Relaxed surfaces of BaPdS2 (Cmcm)

Miller indices refer to the conventional cell with roughly a = 6.8 Å, b = 10.8 Å, c = 5.7 Å. A slab's termination, or an adsorbate's site, needn't be the most stable one. Unless it was free, the lattice is the bulk crystal's, which may come from another functional.

A (110) slab (6 Ba, 6 Pd and 12 S atoms), relaxed in r2SCAN+rVV10:
24
Lattice="5.6002 0 0 0 6.3183 0 0 0 31.2454" pbc="T T F"
S 4.2 6.132 7.991
Ba 4.2 2.907 8.21
S 1.4 1.709 8.998
Pd 0.006 6.27 9.855
Pd 2.794 6.27 9.855
S 4.2 4.575 10.739
S 1.4 0.013 11.794
Ba 1.4 3.134 11.9
Ba 4.2 5.866 13.624
S 4.2 2.683 13.713
S 1.4 4.407 14.812
Pd 0 2.679 15.623
Pd 2.8 2.679 15.623
S 4.2 0.951 16.434
S 1.4 2.675 17.532
Ba 1.4 5.81 17.621
Ba 4.2 2.224 19.345
S 4.2 5.345 19.451
S 1.4 0.783 20.506
Pd 2.806 5.406 21.39
Pd 5.594 5.406 21.39
S 4.2 3.649 22.247
Ba 1.4 2.451 23.035
S 1.4 5.545 23.254

A (010) slab (6 Ba, 6 Pd and 12 S atoms), relaxed in r2SCAN+rVV10:
24
Lattice="5.6002 0 0 0 6.7816 0 0 0 29.6706" pbc="T T F"
Ba 1.4 0 8.082
S 4.2 1.79 8.439
S 4.2 4.991 8.439
Pd 2.803 3.391 9.48
Pd 5.598 3.391 9.48
S 1.4 1.779 10.531
S 1.4 5.003 10.531
Ba 4.2 0 11.104
Ba 1.4 3.391 13.232
S 4.2 1.611 13.81
S 4.2 5.17 13.81
Pd 0 0 14.835
Pd 2.8 0 14.835
S 1.4 1.611 15.86
S 1.4 5.17 15.86
Ba 4.2 3.391 16.439
Ba 1.4 0 18.567
S 4.2 1.779 19.14
S 4.2 5.003 19.14
Pd 0.003 3.391 20.191
Pd 2.797 3.391 20.191
S 1.4 1.79 21.231
S 1.4 4.991 21.231
Ba 4.2 0 21.589

A (130) slab (8 Ba, 8 Pd and 16 S atoms), relaxed in r2SCAN+rVV10:
32
Lattice="5.6002 0 0 0 11.4848 0 0 0 28.5609" pbc="T T F"
S 4.2 0.776 8.003
S 4.2 9.564 9.47
Pd 0.003 0.004 9.644
Pd 2.797 0.004 9.644
Ba 4.2 3.337 9.552
S 1.4 1.956 9.7
Ba 1.4 8.071 9.762
S 4.2 6.313 10.862
S 1.4 10.549 11.409
S 4.2 3.523 12.571
Pd 2.803 5.434 12.6
Pd 5.598 5.434 12.6
Ba 4.2 9.216 12.587
S 1.4 7.336 12.74
Ba 1.4 1.745 12.844
S 4.2 0.376 14.272
S 1.4 4.573 14.288
Ba 4.2 3.205 15.717
S 4.2 9.099 15.821
S 1.4 1.427 15.99
Ba 1.4 7.219 15.974
Pd 0.003 11.001 15.961
Pd 2.798 11.001 15.961
S 4.2 5.885 17.152
S 1.4 10.122 17.699
Ba 4.2 8.364 18.799
S 4.2 2.993 18.861
Pd 2.804 4.946 18.917
Pd 5.597 4.946 18.917
Ba 1.4 1.613 19.009
S 1.4 6.87 19.091
S 1.4 4.174 20.558
